Relaxed crystal structures

Mg2Rh5BeB2 (P4/mbm), relaxed in r2SCAN:
{"group": "P4/mbm", "cell": {"a": 9.134, "c": 2.872}, "sites": [["Mg", "4g", 0.1752, 0.6752, 0], ["Rh", "2c", 0, 0.5, 0.5], ["Rh", "8j", 0.0703, 0.2074, 0.5], ["Be", "2a", 0, 0, 0], ["B", "4g", 0.3699, 0.8699, 0]]}

Mg7Pd3 (P4/mbm), relaxed in r2SCAN:
{"group": "P4/mbm", "cell": {"a": 10.782, "c": 3.287}, "sites": [["Mg", "4g", 0.1785, 0.6785, 0], ["Mg", "2c", 0, 0.5, 0.5], ["Mg", "8j", 0.056, 0.1929, 0.5], ["Pd", "2a", 0, 0, 0], ["Pd", "4g", 0.3649, 0.8649, 0]]}

Ca2Mg5Pd3 (P4/mbm), relaxed in r2SCAN:
{"group": "P4/mbm", "cell": {"a": 10.324, "c": 3.979}, "sites": [["Ca", "4g", 0.1765, 0.6765, 0], ["Mg", "2c", 0, 0.5, 0.5], ["Mg", "8j", 0.0619, 0.1982, 0.5], ["Pd", "2a", 0, 0, 0], ["Pd", "4g", 0.3791, 0.8791, 0]]}

SrMg3Pd (P4/mbm), relaxed in r2SCAN:
{"group": "P4/mbm", "cell": {"a": 10.721, "c": 4.327}, "sites": [["Sr", "4g", 0.1778, 0.6778, 0], ["Mg", "2c", 0, 0.5, 0.5], ["Mg", "8j", 0.0666, 0.2189, 0.5], ["Mg", "2a", 0, 0, 0], ["Pd", "4g", 0.3861, 0.8861, 0]]}

Ca3Mg5Pd2 (P4/mbm), relaxed in r2SCAN:
{"group": "P4/mbm", "cell": {"a": 10.653, "c": 4.314}, "sites": [["Ca", "4g", 0.1749, 0.6749, 0], ["Mg", "2c", 0, 0.5, 0.5], ["Mg", "8j", 0.0712, 0.2271, 0.5], ["Ca", "2a", 0, 0, 0], ["Pd", "4g", 0.3845, 0.8845, 0]]}

NaCa2Mg5Pd2 (P4/mbm), relaxed in r2SCAN:
{"group": "P4/mbm", "cell": {"a": 10.503, "c": 4.333}, "sites": [["Ca", "4g", 0.174, 0.674, 0], ["Mg", "2c", 0, 0.5, 0.5], ["Mg", "8j", 0.0712, 0.2223, 0.5], ["Na", "2a", 0, 0, 0], ["Pd", "4g", 0.3838, 0.8838, 0]]}

Ca3MgPd2Cd4 (P4/mbm), relaxed in r2SCAN:
{"group": "P4/mbm", "cell": {"a": 10.263, "c": 4.372}, "sites": [["Ca", "4g", 0.182, 0.682, 0], ["Mg", "2c", 0, 0.5, 0.5], ["Cd", "8j", 0.0612, 0.219, 0.5], ["Ca", "2a", 0, 0, 0], ["Pd", "4g", 0.3891, 0.8891, 0]]}

Ca3MgCd4Zn2 (P4/mbm), relaxed in PBEsol:
{"group": "P4/mbm", "cell": {"a": 10.203, "c": 4.363}, "sites": [["Ca", "4g", 0.1815, 0.6815, 0], ["Mg", "2c", 0, 0.5, 0.5], ["Cd", "8j", 0.0604, 0.2156, 0.5], ["Ca", "2a", 0, 0, 0], ["Zn", "4g", 0.3864, 0.8864, 0]]}

Ca3MgPd2Cd4 (P4/mbm), relaxed in PBEsol:
{"group": "P4/mbm", "cell": {"a": 10.125, "c": 4.355}, "sites": [["Ca", "4g", 0.1814, 0.6814, 0], ["Mg", "2c", 0, 0.5, 0.5], ["Cd", "8j", 0.0625, 0.2171, 0.5], ["Ca", "2a", 0, 0, 0], ["Pd", "4g", 0.3885, 0.8885, 0]]}

NaCa2MgPd2Cd4 (P4/mbm), relaxed in r2SCAN:
{"group": "P4/mbm", "cell": {"a": 10.095, "c": 4.417}, "sites": [["Ca", "4g", 0.1822, 0.6822, 0], ["Mg", "2c", 0, 0.5, 0.5], ["Cd", "8j", 0.062, 0.2134, 0.5], ["Na", "2a", 0, 0, 0], ["Pd", "4g", 0.3904, 0.8904, 0]]}

Na3MgPd2Cd4 (P4/mbm), relaxed in r2SCAN:
{"group": "P4/mbm", "cell": {"a": 10.124, "c": 4.274}, "sites": [["Na", "4g", 0.1809, 0.6809, 0], ["Mg", "2c", 0, 0.5, 0.5], ["Cd", "8j", 0.0659, 0.2139, 0.5], ["Na", "2a", 0, 0, 0], ["Pd", "4g", 0.3899, 0.8899, 0]]}

Na3MgPd2Hg4 (P4/mbm), relaxed in PBEsol:
{"group": "P4/mbm", "cell": {"a": 9.884, "c": 4.354}, "sites": [["Na", "4g", 0.1856, 0.6856, 0], ["Mg", "2c", 0, 0.5, 0.5], ["Hg", "8j", 0.0586, 0.2134, 0.5], ["Na", "2a", 0, 0, 0], ["Pd", "4g", 0.3939, 0.8939, 0]]}

NaPdCd2 (Cmcm), relaxed in r2SCAN:
{"group": "Cmcm", "cell": {"a": 4.292, "b": 10.253, "c": 7.797}, "sites": [["Na", "4c", 0, 0.4372, 0.25], ["Pd", "4c", 0, 0.7265, 0.25], ["Cd", "8f", 0, 0.14, 0.0551]]}
